Relaxed structures from a DFT study of Si(NMe2)4 adsorbed on hydroxylated α-Al2O3(0001), with 15.3 bridging OH per nm²

They can include metastable forms and reference structures, such as a clean host or a free molecule. Learned potentials proposed many of the starting structures, and made any amorphous part.

The free adsorbate (C8H24N4Si), relaxed in r2SCAN+rVV10:
37
C8H24N4Si
Si 0 0 0
C -1.299 1.289 2.119
N -1.069 0.089 1.344
C -2.046 -0.943 1.617
H -2.308 1.697 1.956
H -0.574 2.058 1.851
H -1.204 1.088 3.195
H -2.066 -1.186 2.687
H -1.8 -1.854 1.072
H -3.064 -0.639 1.332
C -1.679 1.704 -1.4
N -0.709 0.631 -1.433
C -0.207 0.377 -2.765
H -1.243 2.669 -1.703
H -2.514 1.495 -2.082
H -2.088 1.818 -0.397
H 0.239 1.278 -3.215
H 0.555 -0.402 -2.742
H -1.013 0.049 -3.436
C 1.963 0.834 1.813
N 1.378 0.902 0.491
C 2.237 1.571 -0.461
H 2.118 1.839 2.229
H 2.944 0.335 1.804
H 1.309 0.283 2.489
H 1.736 1.669 -1.424
H 3.183 1.03 -0.621
H 2.495 2.58 -0.112
C -0.457 -2.504 -1.164
N 0.4 -1.624 -0.401
C 1.487 -2.328 0.243
H -0.872 -3.313 -0.544
H 0.097 -2.981 -1.985
H -1.289 -1.946 -1.594
H 2.151 -1.626 0.746
H 1.129 -3.054 0.988
H 2.081 -2.884 -0.494

A slab (Al49C8H45N4O84Si), relaxed in r2SCAN+rVV10 with the first 35 atoms held:
191
Lattice="12.5758 0 0 -6.2879 10.891 0 0 0 28" pbc="T T F"
Al 0.001 0 5
Al 8.085 1.556 5
Al 3.594 3.112 5
Al -0.897 4.668 5
Al 7.187 6.224 5
Al 2.696 7.78 5
Al -1.796 9.335 5
O 11.002 0.59 5.137
O 1.299 1.069 5.137
O 3.871 1.453 5.137
O 6.511 2.146 5.137
O 9.383 2.625 5.137
O -0.621 3.009 5.137
O 2.019 3.702 5.137
O 4.892 4.181 5.137
O 7.464 4.565 5.137
O -2.472 5.258 5.137
O 0.401 5.737 5.137
O 2.972 6.121 5.137
O 5.612 6.814 5.137
O -4.091 7.293 5.137
O -1.519 7.677 5.137
O 1.121 8.369 5.137
O 3.994 8.848 5.137
O 6.565 9.233 5.137
O -3.37 9.925 5.137
O -0.498 10.404 5.137
O 2.074 10.789 5.137
Al 5.391 1.038 6.002
Al 0.899 2.594 6.002
Al 8.984 4.149 6.002
Al 4.492 5.705 6.002
Al 0.001 7.261 6.002
Al -4.49 8.817 6.002
Al 3.594 10.373 6.002
Al 2.694 0.52 6.281
Al 10.78 2.074 6.282
Al 6.289 3.631 6.28
Al 1.796 5.188 6.282
Al -2.694 6.742 6.28
Al 5.391 8.298 6.28
Al 0.9 9.853 6.28
O 4.273 0.069 7.283
O 6.788 0.556 7.273
O 9.6 0.93 7.279
O -0.22 1.624 7.284
O 2.294 2.116 7.279
O 5.104 2.488 7.278
O 7.872 3.172 7.279
O 10.385 3.67 7.283
O 0.609 4.044 7.284
O 3.378 4.733 7.279
O 5.895 5.223 7.275
O 8.702 5.598 7.279
O -1.118 6.293 7.282
O 1.399 6.784 7.276
O 4.213 7.155 7.278
O 6.973 7.842 7.278
O -3.092 8.341 7.28
O -0.284 8.714 7.279
O 2.483 9.397 7.28
O 4.995 9.893 7.279
O -4.776 10.27 7.279
Al 8.087 1.548 8.142
Al 3.589 3.113 8.148
Al 7.192 6.219 8.15
Al 0 0.002 8.154
Al -0.9 4.675 8.161
Al 2.7 7.775 8.153
Al -1.795 9.338 8.152
Al 5.381 1.039 8.607
Al 0.887 2.603 8.616
Al 8.994 4.137 8.61
Al 4.496 5.703 8.607
Al -0.002 7.268 8.611
Al -4.489 8.816 8.608
Al 3.598 10.364 8.613
O 8.358 0.104 9.456
O 11.184 0.463 9.479
O 1.098 0.972 9.469
O 3.861 1.692 9.467
O 6.694 2.02 9.456
O 9.201 2.505 9.471
O -0.63 3.224 9.493
O 2.2 3.604 9.47
O 4.718 4.073 9.458
O 7.475 4.763 9.463
O -2.287 5.142 9.475
O 0.213 5.636 9.453
O 2.979 6.352 9.453
O 5.813 6.676 9.464
O 8.302 7.183 9.464
O -1.525 7.92 9.465
O 1.31 8.258 9.465
O 3.821 8.736 9.469
O 6.572 9.439 9.461
O -3.195 9.829 9.473
O -0.684 10.302 9.46
Al 2.681 0.555 10.382
Al 10.777 2.059 10.421
Al 6.298 3.604 10.379
Al 1.802 5.225 10.388
Al -2.684 6.763 10.376
Al 5.415 8.262 10.381
Al 0.897 9.835 10.389
Al 8.062 1.524 10.701
Al 3.59 3.164 10.715
Al -0.885 4.682 10.738
Al 7.198 6.18 10.724
Al 2.696 7.807 10.731
Al -1.814 9.395 10.723
Al 6.273 10.865 10.725
O 4.064 0.039 11.602
O 6.917 0.428 11.589
H 4.813 0.658 11.634
O 9.593 1.105 11.587
O -0.459 1.486 11.645
O 2.377 2.097 11.6
O 5.109 2.646 11.571
O 7.664 3.041 11.611
H 8.503 3.521 11.609
O 10.494 3.603 11.637
O 0.653 4.338 11.625
O 3.195 4.684 11.602
O 6.073 5.065 11.611
H 3.931 5.317 11.633
O 8.749 5.892 11.628
O -1.303 6.244 11.582
O 1.539 6.705 11.576
H -0.537 6.842 11.62
O 4.235 7.297 11.559
O 6.772 7.695 11.631
O -3.006 8.309 11.604
O -0.293 8.886 11.571
O 2.282 9.328 11.626
O 5.179 9.719 11.608
H 3.014 9.968 11.634
O -4.752 10.582 11.631
H 0.377 1.958 11.729
H 7.618 8.158 11.673
H 1.083 3.492 11.792
H 9.189 5.074 11.88
H -4.325 9.76 11.888
H 2.651 1.712 12.438
H 1.772 6.336 12.431
H -2.722 7.919 12.437
H 5.6 9.449 12.428
H 7.262 0.193 12.453
H 9.672 1.293 12.533
H 5.25 2.935 12.473
H 6.459 4.821 12.456
H 4.411 7.525 12.471
H -0.124 9.124 12.482
H -1.858 3.358 12.552
H 7.643 2.926 13.84
H 0.218 3.612 13.802
H -1.503 5.329 13.775
H 4.058 10.123 13.777
H 11.483 0.549 13.982
H 1.867 10.373 14.034
C 10.659 0.021 14.464
H 7.339 4.519 14.548
H 9.539 5.052 14.602
N 9.526 0.92 14.688
C -0.234 3.206 14.71
N -1.678 3.438 14.698
C -1.963 4.873 14.657
H -0.007 2.142 14.77
C 7.372 3.437 14.765
C 8.297 0.16 14.886
H 7.438 0.824 14.975
H 6.35 3.136 15.044
H 4.732 10.441 15.39
H -1.574 5.395 15.546
Si 9.826 2.386 15.576
H 0.25 3.701 15.565
N 8.302 3.135 15.829
H 2.031 10.412 15.782
H 8.04 4.922 16.944
N 10.587 2.007 17.07
C 7.983 3.828 17.059
H 9.705 0.114 17.243
H -1.103 3.899 17.267
H 6.962 3.587 17.382
C -1.241 2.98 17.837
C 10.244 0.839 17.851
H 8.667 3.533 17.854
H -0.248 2.596 18.11
H 11.146 0.349 18.239
H 9.61 1.091 18.715
H -1.758 3.243 18.772

A slab (Al49C8H45N4O84Si), relaxed in r2SCAN+rVV10 with the first 35 atoms held:
191
Lattice="12.5758 0 0 -6.2879 10.891 0 0 0 28" pbc="T T F"
Al 0.001 0 5
Al 8.085 1.556 5
Al 3.594 3.112 5
Al -0.897 4.668 5
Al 7.187 6.224 5
Al 2.696 7.78 5
Al -1.796 9.335 5
O 11.002 0.59 5.137
O 1.299 1.069 5.137
O 3.871 1.453 5.137
O 6.511 2.146 5.137
O 9.383 2.625 5.137
O -0.621 3.009 5.137
O 2.019 3.702 5.137
O 4.892 4.181 5.137
O 7.464 4.565 5.137
O -2.472 5.258 5.137
O 0.401 5.737 5.137
O 2.972 6.121 5.137
O 5.612 6.814 5.137
O -4.091 7.293 5.137
O -1.519 7.677 5.137
O 1.121 8.369 5.137
O 3.994 8.848 5.137
O 6.565 9.233 5.137
O -3.37 9.925 5.137
O -0.498 10.404 5.137
O 2.074 10.789 5.137
Al 5.391 1.038 6.002
Al 0.899 2.594 6.002
Al 8.984 4.149 6.002
Al 4.492 5.705 6.002
Al 0.001 7.261 6.002
Al -4.49 8.817 6.002
Al 3.594 10.373 6.002
Al 2.695 0.519 6.281
Al 10.78 2.075 6.281
Al 6.289 3.631 6.281
Al 1.798 5.187 6.281
Al -2.694 6.743 6.28
Al 5.39 8.299 6.282
Al 0.899 9.854 6.28
O 4.275 0.065 7.281
O 6.788 0.559 7.277
O 9.598 0.933 7.278
O -0.216 1.621 7.281
O 2.298 2.115 7.279
O 5.106 2.489 7.279
O 7.868 3.177 7.279
O 10.382 3.671 7.278
O 0.615 4.045 7.28
O 3.377 4.733 7.281
O 5.89 5.227 7.279
O 8.7 5.601 7.278
O -1.114 6.288 7.281
O 1.4 6.782 7.279
O 4.208 7.156 7.279
O 6.969 7.845 7.281
O -3.093 8.338 7.278
O -0.283 8.712 7.278
O 2.478 9.401 7.28
O 4.992 9.895 7.278
O -4.775 10.268 7.28
Al 8.086 1.554 8.149
Al -1.796 9.333 8.149
Al 0.001 -0.001 8.153
Al 3.595 3.111 8.152
Al -0.896 4.666 8.151
Al 7.188 6.222 8.15
Al 2.697 7.779 8.15
Al 5.386 1.038 8.611
Al 0.896 2.593 8.612
Al 8.981 4.15 8.61
Al 4.49 5.707 8.613
Al -0.002 7.26 8.61
Al -4.497 8.818 8.613
Al 3.592 10.373 8.611
O 8.36 0.122 9.461
O 11.185 0.479 9.468
O 1.111 0.966 9.466
O 3.869 1.676 9.465
O 6.694 2.034 9.466
O 9.196 2.522 9.464
O -0.622 3.232 9.465
O 2.203 3.589 9.471
O 4.704 4.075 9.465
O 7.463 4.789 9.46
O -2.288 5.145 9.468
O 0.215 5.631 9.467
O 2.973 6.343 9.469
O 5.791 6.702 9.475
O 8.299 7.187 9.464
O -1.519 7.899 9.462
O 1.304 8.255 9.466
O 3.807 8.743 9.465
O 6.56 9.455 9.466
O -3.187 9.812 9.469
O -0.685 10.299 9.465
Al 2.695 0.517 10.387
Al 10.781 2.073 10.385
Al 6.288 3.63 10.381
Al 1.798 5.184 10.388
Al -2.692 6.74 10.384
Al 5.387 8.297 10.405
Al 0.899 9.853 10.381
Al 12.552 0.015 10.725
Al 8.061 1.578 10.719
Al 3.572 3.132 10.726
Al -0.919 4.687 10.723
Al 7.166 6.244 10.718
Al 2.675 7.795 10.718
Al -1.817 9.355 10.72
O 6.935 0.446 11.605
H 4.823 0.599 11.65
O 9.602 1.103 11.565
O -0.422 1.539 11.634
O 2.449 1.998 11.616
O 5.114 2.655 11.569
O 7.662 3.098 11.627
O -2.043 3.554 11.611
H 8.415 3.713 11.648
O 0.622 4.21 11.57
O 3.172 4.654 11.633
O 6.042 5.106 11.6
O 8.706 5.766 11.568
O -1.319 6.208 11.629
O 1.551 6.665 11.616
O 4.202 7.349 11.607
O 6.766 7.761 11.624
O -2.934 8.217 11.609
O -0.274 8.88 11.569
O 2.275 9.328 11.611
O 5.14 9.782 11.61
H 3.036 9.935 11.605
O -4.767 10.437 11.564
O -2.218 10.874 11.63
H 0.33 2.155 11.653
H 3.924 5.27 11.667
H -0.564 6.82 11.651
H 7.507 8.389 11.66
H 7.323 0.169 12.438
H 2.852 1.706 12.438
H -1.645 3.268 12.436
H 6.446 4.806 12.417
H 1.972 6.366 12.426
H -2.522 7.917 12.423
H 9.765 1.372 12.468
H 5.282 2.919 12.473
H 0.788 4.475 12.474
H 8.867 6.035 12.473
H 4.308 7.724 12.487
H -0.12 9.155 12.473
H 5.454 9.522 12.484
H -4.632 10.725 12.467
H 5.905 6.767 13.636
H -4.049 9.192 13.676
H 2.99 10.304 13.701
H 2.428 8.058 13.876
H 10.848 0.012 14.227
H 0.845 0.546 14.19
H 5.11 5.418 14.475
H 6.876 5.58 14.514
C 5.931 6.151 14.536
H 7.99 7.751 14.535
C 3.714 10.278 14.518
C -4.425 8.823 14.636
N 4.141 8.901 14.739
C 2.999 7.999 14.81
H 3.335 6.973 14.963
N 6.919 9.486 15.023
C 0.796 0.029 15.161
H -3.635 8.984 15.387
H 3.245 10.721 15.412
H 2.302 8.251 15.626
H 1.718 0.268 15.711
H -0.038 0.462 15.715
N 5.847 6.959 15.731
Si 5.57 8.648 15.694
C 6.022 6.201 16.95
H 5.279 5.394 17.025
H 7.017 5.733 16.996
H 3.266 9.09 17.276
N 5.349 9.3 17.269
H -5.177 9.581 17.584
H 5.909 6.846 17.82
C 4.084 9.284 17.968
C 6.461 9.61 18.141
H 3.893 10.25 18.453
H 6.354 10.612 18.578
H 4.051 8.513 18.754
H 6.542 8.898 18.976

A slab (Al49C8H45N4O84Si), relaxed in r2SCAN+rVV10 with the first 35 atoms held:
191
Lattice="12.5758 0 0 -6.2879 10.891 0 0 0 28" pbc="T T F"
Al 0.001 0 5
Al 8.085 1.556 5
Al 3.594 3.112 5
Al -0.897 4.668 5
Al 7.187 6.224 5
Al 2.696 7.78 5
Al -1.796 9.335 5
O 11.002 0.59 5.137
O 1.299 1.069 5.137
O 3.871 1.453 5.137
O 6.511 2.146 5.137
O 9.383 2.625 5.137
O -0.621 3.009 5.137
O 2.019 3.702 5.137
O 4.892 4.181 5.137
O 7.464 4.565 5.137
O -2.472 5.258 5.137
O 0.401 5.737 5.137
O 2.972 6.121 5.137
O 5.612 6.814 5.137
O -4.091 7.293 5.137
O -1.519 7.677 5.137
O 1.121 8.369 5.137
O 3.994 8.848 5.137
O 6.565 9.233 5.137
O -3.37 9.925 5.137
O -0.498 10.404 5.137
O 2.074 10.789 5.137
Al 5.391 1.038 6.002
Al 0.899 2.594 6.002
Al 8.984 4.149 6.002
Al 4.492 5.705 6.002
Al 0.001 7.261 6.002
Al -4.49 8.817 6.002
Al 3.594 10.373 6.002
Al 2.695 0.519 6.281
Al 10.78 2.075 6.281
Al 6.289 3.631 6.281
Al 1.797 5.187 6.281
Al -2.694 6.743 6.28
Al 5.391 8.299 6.281
Al 0.899 9.854 6.28
O 4.275 0.066 7.279
O 6.789 0.559 7.276
O 9.598 0.933 7.28
O -0.216 1.621 7.282
O 2.296 2.116 7.278
O 5.106 2.489 7.279
O 7.869 3.177 7.28
O 10.382 3.671 7.278
O 0.615 4.045 7.278
O 3.377 4.732 7.282
O 5.891 5.226 7.278
O 8.699 5.601 7.279
O -1.115 6.289 7.279
O 1.4 6.783 7.278
O 4.208 7.156 7.279
O 6.97 7.845 7.281
O -3.092 8.338 7.277
O -0.283 8.712 7.278
O 2.479 9.401 7.28
O 4.993 9.895 7.28
O -4.775 10.268 7.279
Al -0.896 4.667 8.147
Al 2.697 7.778 8.15
Al -1.796 9.335 8.149
Al 0.003 0 8.155
Al 8.085 1.554 8.15
Al 3.593 3.109 8.154
Al 7.187 6.223 8.15
Al 5.385 1.039 8.611
Al 0.897 2.593 8.613
Al 8.98 4.149 8.61
Al 4.488 5.703 8.611
Al -0.002 7.263 8.609
Al -4.492 8.819 8.611
Al 3.593 10.374 8.611
O 8.363 0.12 9.465
O 11.187 0.477 9.473
O 1.111 0.964 9.47
O 3.863 1.676 9.46
O 6.699 2.032 9.463
O 9.199 2.521 9.467
O -0.622 3.234 9.463
O 2.2 3.592 9.47
O 4.704 4.074 9.467
O 7.462 4.788 9.464
O -2.29 5.147 9.466
O 0.213 5.635 9.463
O 2.971 6.344 9.465
O 5.795 6.7 9.468
O 8.297 7.187 9.465
O -1.521 7.9 9.461
O 1.306 8.257 9.468
O 3.807 8.744 9.465
O 6.566 9.456 9.466
O -3.189 9.813 9.468
O -0.681 10.299 9.461
Al 2.691 0.52 10.406
Al 10.783 2.073 10.386
Al 6.29 3.627 10.384
Al 1.797 5.185 10.385
Al -2.695 6.743 10.384
Al 5.391 8.297 10.381
Al 0.901 9.853 10.385
Al 12.562 0.02 10.73
Al 8.065 1.575 10.721
Al 3.571 3.124 10.728
Al -0.926 4.69 10.713
Al 7.163 6.24 10.722
Al 2.674 7.8 10.721
Al -1.816 9.356 10.714
O 5.125 2.642 11.543
O 6.941 0.443 11.612
H 4.82 0.622 11.601
O 9.606 1.1 11.572
O -0.42 1.548 11.631
O 2.449 2.003 11.61
H 0.342 2.154 11.646
O 7.663 3.096 11.63
O -2.046 3.557 11.61
O 0.61 4.227 11.574
O 3.177 4.654 11.628
O 6.038 5.109 11.611
H 3.934 5.266 11.642
O 8.705 5.769 11.568
O -1.322 6.211 11.627
O 1.554 6.666 11.616
H -0.573 6.83 11.644
O 4.216 7.324 11.569
O 6.768 7.769 11.621
O -2.942 8.227 11.606
H 7.522 8.385 11.617
O -0.276 8.877 11.563
O 2.273 9.32 11.629
O 5.144 9.775 11.612
O -4.768 10.45 11.592
O -2.208 10.882 11.606
H 8.416 3.71 11.652
H 3.026 9.935 11.652
H 7.343 0.149 12.434
H -1.635 3.271 12.429
H 6.425 4.81 12.436
H 1.97 6.38 12.433
H -2.548 7.941 12.434
H 5.551 9.471 12.427
H 9.763 1.378 12.474
H 2.759 1.777 12.499
H 5.323 2.79 12.467
H 0.713 4.566 12.463
H 8.874 6.027 12.473
H 4.378 7.596 12.472
H -0.106 9.13 12.47
H -4.597 10.716 12.504
H 2.144 3.829 13.687
H -4.865 8.826 13.721
H -1.578 10.884 13.727
H 12.333 0.097 13.833
H 4.36 3.67 13.977
H 1.02 2.542 14.112
C 1.876 3.116 14.47
H -3.326 9.032 14.561
C -4.398 9.215 14.631
H -1.008 9.457 14.609
N 3.021 2.241 14.709
C -1.151 10.55 14.674
C 0.198 0.035 14.834
H 6.138 0.103 14.789
C 4.247 3.013 14.848
N -4.66 10.639 14.792
H 5.112 2.353 14.923
H 0.011 0.987 15.335
H 1.575 3.674 15.372
H 5.95 10.151 15.402
H -4.792 8.631 15.48
Si 2.76 0.778 15.605
H 4.25 3.671 15.732
N 4.279 0.006 15.784
C -1.533 10.377 17.047
N 2.064 1.157 17.132
H -1.508 9.277 17.052
H 2.935 3.056 17.266
H -5.162 10.185 17.323
H -0.513 10.727 17.255
C 1.337 0.183 17.917
C 2.425 2.329 17.896
H -2.176 10.706 17.863
H 0.381 0.592 18.27
H 1.533 2.814 18.315
H 3.091 2.088 18.74
H -4.385 10.757 18.806

A slab (Al49C8H45N4O84Si), relaxed in r2SCAN+rVV10 with the first 35 atoms held:
191
Lattice="12.5758 0 0 -6.2879 10.891 0 0 0 28" pbc="T T F"
Al 0.001 0 5
Al 8.085 1.556 5
Al 3.594 3.112 5
Al -0.897 4.668 5
Al 7.187 6.224 5
Al 2.696 7.78 5
Al -1.796 9.335 5
O 11.002 0.59 5.137
O 1.299 1.069 5.137
O 3.871 1.453 5.137
O 6.511 2.146 5.137
O 9.383 2.625 5.137
O -0.621 3.009 5.137
O 2.019 3.702 5.137
O 4.892 4.181 5.137
O 7.464 4.565 5.137
O -2.472 5.258 5.137
O 0.401 5.737 5.137
O 2.972 6.121 5.137
O 5.612 6.814 5.137
O -4.091 7.293 5.137
O -1.519 7.677 5.137
O 1.121 8.369 5.137
O 3.994 8.848 5.137
O 6.565 9.233 5.137
O -3.37 9.925 5.137
O -0.498 10.404 5.137
O 2.074 10.789 5.137
Al 5.391 1.038 6.002
Al 0.899 2.594 6.002
Al 8.984 4.149 6.002
Al 4.492 5.705 6.002
Al 0.001 7.261 6.002
Al -4.49 8.817 6.002
Al 3.594 10.373 6.002
Al 2.696 0.519 6.28
Al 10.78 2.075 6.281
Al 6.289 3.631 6.28
Al 1.797 5.187 6.282
Al -2.694 6.742 6.281
Al 5.39 8.298 6.281
Al 0.899 9.854 6.28
O 4.275 0.066 7.279
O 6.789 0.559 7.277
O 9.598 0.932 7.279
O -0.217 1.621 7.281
O 2.297 2.115 7.277
O 5.107 2.489 7.278
O 7.869 3.177 7.281
O 10.383 3.671 7.28
O 0.614 4.045 7.279
O 3.377 4.733 7.279
O 5.891 5.226 7.277
O 8.7 5.601 7.28
O -1.115 6.289 7.282
O 1.398 6.783 7.279
O 4.208 7.156 7.279
O 6.971 7.845 7.281
O -3.092 8.338 7.278
O -0.283 8.712 7.278
O 2.479 9.4 7.282
O 4.992 9.894 7.279
O -4.775 10.268 7.279
Al 3.593 3.111 8.148
Al -1.794 9.334 8.147
Al 8.086 1.554 8.15
Al -0.896 4.667 8.155
Al 7.187 6.221 8.15
Al 2.695 7.776 8.154
Al -6.287 10.89 8.15
Al 5.388 1.04 8.609
Al 0.897 2.596 8.611
Al 8.983 4.151 8.612
Al 4.486 5.707 8.611
Al -0.001 7.26 8.613
Al -4.494 8.816 8.611
Al 3.59 10.37 8.612
O 8.36 0.12 9.465
O 11.185 0.476 9.468
O 1.111 0.964 9.465
O 3.868 1.676 9.46
O 6.695 2.033 9.468
O 9.197 2.52 9.465
O -0.62 3.232 9.467
O 2.201 3.59 9.467
O 4.709 4.075 9.461
O 7.464 4.787 9.465
O -2.287 5.144 9.473
O 0.213 5.631 9.47
O 2.965 6.343 9.46
O 5.8 6.699 9.464
O 8.3 7.188 9.467
O -1.521 7.901 9.463
O 1.301 8.259 9.471
O 3.806 8.742 9.468
O 6.563 9.455 9.464
O -3.188 9.814 9.466
O -0.685 10.303 9.463
Al 2.694 0.519 10.384
Al 10.78 2.073 10.381
Al 6.291 3.629 10.385
Al 1.793 5.187 10.406
Al -2.691 6.74 10.387
Al 5.391 8.294 10.385
Al 0.898 9.852 10.386
Al 12.552 0.017 10.722
Al 8.064 1.576 10.721
Al 3.574 3.132 10.713
Al -0.912 4.687 10.731
Al 7.167 6.242 10.721
Al 2.673 7.791 10.728
Al -1.824 9.357 10.713
O 4.226 7.309 11.545
O 6.944 0.442 11.617
H 4.817 0.607 11.644
O 9.606 1.1 11.569
O -0.418 1.545 11.622
O 2.448 2.002 11.604
H 0.335 2.162 11.616
O 5.114 2.652 11.563
O 7.663 3.096 11.63
O -2.042 3.551 11.613
O 0.622 4.225 11.592
O 3.182 4.657 11.606
O 6.043 5.11 11.612
H 3.921 5.289 11.6
O 8.708 5.767 11.572
O -1.318 6.214 11.633
O 1.551 6.669 11.611
H -0.557 6.82 11.648
O 6.765 7.763 11.63
O -2.944 8.224 11.61
O -0.289 8.895 11.576
O 2.278 9.321 11.629
O 5.139 9.776 11.611
H 3.034 9.932 11.643
O -4.769 10.436 11.568
O -2.221 10.878 11.626
H 8.416 3.711 11.652
H 7.518 8.377 11.652
H 7.36 0.157 12.433
H 2.84 1.718 12.433
H -1.633 3.244 12.426
H 6.445 4.817 12.434
H -2.533 7.938 12.43
H 5.527 9.477 12.437
H 9.767 1.372 12.472
H 5.282 2.907 12.47
H 0.799 4.487 12.503
H 8.866 6.043 12.474
H 1.863 6.441 12.498
H 4.422 7.461 12.468
H -0.189 9.24 12.462
H -4.6 10.694 12.474
H 0.603 2.575 13.713
H 3.853 4.709 13.723
H 1.202 8.462 13.687
H -1.11 4.708 13.853
H 3.428 8.348 13.971
H 0.108 7.151 14.115
C 0.95 7.746 14.473
H 2.141 2.809 14.55
C 1.065 2.966 14.625
H 4.462 3.291 14.59
C 4.29 4.379 14.665
N 2.115 6.9 14.715
N 0.771 4.382 14.8
H 5.279 4.85 14.785
C -0.664 4.638 14.852
H 4.2 7.064 14.946
C 3.321 7.702 14.852
H -1.183 3.844 15.408
H -0.869 5.578 15.368
H 0.635 8.299 15.372
H 0.688 2.365 15.47
Si 1.888 5.431 15.61
H 3.3 8.374 15.725
N 3.423 4.689 15.78
H 3.969 3.063 17.021
C 3.91 4.162 17.035
N 1.191 5.79 17.141
H 0.288 3.91 17.331
H 4.919 4.538 17.252
H 2.031 7.703 17.277
H 3.257 4.458 17.855
C 0.483 4.802 17.925
C 1.536 6.966 17.907
H -0.48 5.193 18.28
H 0.638 7.435 18.332
H 2.21 6.733 18.747
H 1.056 4.495 18.814

A slab (Al49H21O84), relaxed in r2SCAN+rVV10 with the first 35 atoms held:
154
Lattice="12.5758 0 0 -6.2879 10.891 0 0 0 24" pbc="T T F"
Al 0.001 0 5
Al 8.085 1.556 5
Al 3.594 3.112 5
Al -0.897 4.668 5
Al 7.187 6.224 5
Al 2.696 7.78 5
Al -1.796 9.335 5
O 11.002 0.59 5.137
O 1.299 1.069 5.137
O 3.871 1.453 5.137
O 6.511 2.146 5.137
O 9.383 2.625 5.137
O -0.621 3.009 5.137
O 2.019 3.702 5.137
O 4.892 4.181 5.137
O 7.464 4.565 5.137
O -2.472 5.258 5.137
O 0.401 5.737 5.137
O 2.972 6.121 5.137
O 5.612 6.814 5.137
O -4.091 7.293 5.137
O -1.519 7.677 5.137
O 1.121 8.369 5.137
O 3.994 8.848 5.137
O 6.565 9.233 5.137
O -3.37 9.925 5.137
O -0.498 10.404 5.137
O 2.074 10.789 5.137
Al 5.391 1.038 6.002
Al 0.899 2.594 6.002
Al 8.984 4.149 6.002
Al 4.492 5.705 6.002
Al 0.001 7.261 6.002
Al -4.49 8.817 6.002
Al 3.594 10.373 6.002
Al 2.694 0.52 6.281
Al 10.78 2.075 6.28
Al 6.29 3.631 6.28
Al 1.797 5.188 6.282
Al -2.694 6.743 6.281
Al 5.391 8.298 6.281
Al 0.899 9.853 6.28
O 4.273 0.069 7.283
O 6.789 0.558 7.275
O 9.6 0.931 7.279
O -0.218 1.624 7.281
O 2.295 2.117 7.279
O 5.106 2.488 7.279
O 7.871 3.173 7.28
O 10.384 3.67 7.281
O 0.611 4.045 7.28
O 3.378 4.733 7.279
O 5.895 5.224 7.276
O 8.7 5.598 7.28
O -1.118 6.294 7.281
O 1.399 6.784 7.275
O 4.212 7.155 7.278
O 6.972 7.844 7.279
O -3.093 8.341 7.279
O -0.285 8.714 7.278
O 2.483 9.398 7.28
O 4.995 9.893 7.277
O -4.777 10.27 7.28
Al 8.087 1.549 8.145
Al 0 0.003 8.153
Al 3.592 3.114 8.15
Al -0.899 4.674 8.155
Al 7.189 6.221 8.152
Al 2.699 7.774 8.154
Al -1.797 9.338 8.152
Al 5.382 1.04 8.609
Al 0.894 2.604 8.611
Al 8.989 4.144 8.61
Al 4.494 5.703 8.61
Al -0.003 7.27 8.612
Al -4.492 8.817 8.61
Al 3.596 10.361 8.611
O 8.361 0.11 9.458
O 11.189 0.463 9.466
O 1.098 0.973 9.468
O 3.861 1.692 9.465
O 6.696 2.022 9.465
O 9.2 2.513 9.473
O -0.625 3.229 9.478
O 2.199 3.604 9.47
O 4.718 4.072 9.46
O 7.471 4.762 9.468
O -2.287 5.143 9.474
O 0.213 5.636 9.454
O 2.977 6.351 9.454
O 5.809 6.678 9.466
O 8.298 7.184 9.466
O -1.527 7.92 9.464
O 1.31 8.26 9.462
O 3.82 8.737 9.47
O 6.568 9.44 9.467
O -3.195 9.829 9.471
O -0.682 10.304 9.461
Al 2.68 0.554 10.382
Al 10.788 2.063 10.376
Al 6.296 3.605 10.389
Al 1.801 5.22 10.395
Al -2.688 6.766 10.379
Al 5.41 8.265 10.391
Al 0.9 9.836 10.388
Al 8.062 1.532 10.712
Al 3.587 3.162 10.718
Al -0.883 4.699 10.728
Al 7.191 6.184 10.726
Al 2.692 7.803 10.731
Al -1.813 9.395 10.723
Al 6.271 10.865 10.729
O 4.063 0.04 11.6
O 6.934 0.421 11.602
H 4.809 0.661 11.635
O 9.616 1.099 11.556
O -0.456 1.505 11.63
O 2.375 2.094 11.598
O 5.108 2.642 11.567
O 7.658 3.036 11.645
O -2.067 3.6 11.631
O 0.64 4.344 11.633
O 3.191 4.681 11.604
O 6.069 5.066 11.613
H 3.925 5.315 11.639
O 8.742 5.897 11.624
O -1.316 6.245 11.585
O 1.534 6.703 11.572
H -0.553 6.845 11.634
O 4.231 7.299 11.561
O 6.764 7.7 11.631
O -3.008 8.313 11.603
O -0.292 8.886 11.566
O 2.281 9.322 11.627
O 5.162 9.737 11.618
H 3.03 9.941 11.644
O -4.754 10.584 11.628
H 0.39 1.966 11.681
H 8.485 3.532 11.653
H 7.609 8.165 11.677
H 1.071 3.515 11.864
H 9.188 5.101 11.927
H -4.329 9.764 11.895
H 7.305 0.145 12.443
H 2.646 1.707 12.437
H 1.747 6.343 12.436
H -2.727 7.924 12.437
H 9.808 1.285 12.474
H 5.261 2.903 12.474
H -1.672 3.334 12.467
H 6.446 4.822 12.461
H 4.399 7.527 12.475
H -0.121 9.108 12.481
H 5.55 9.486 12.46
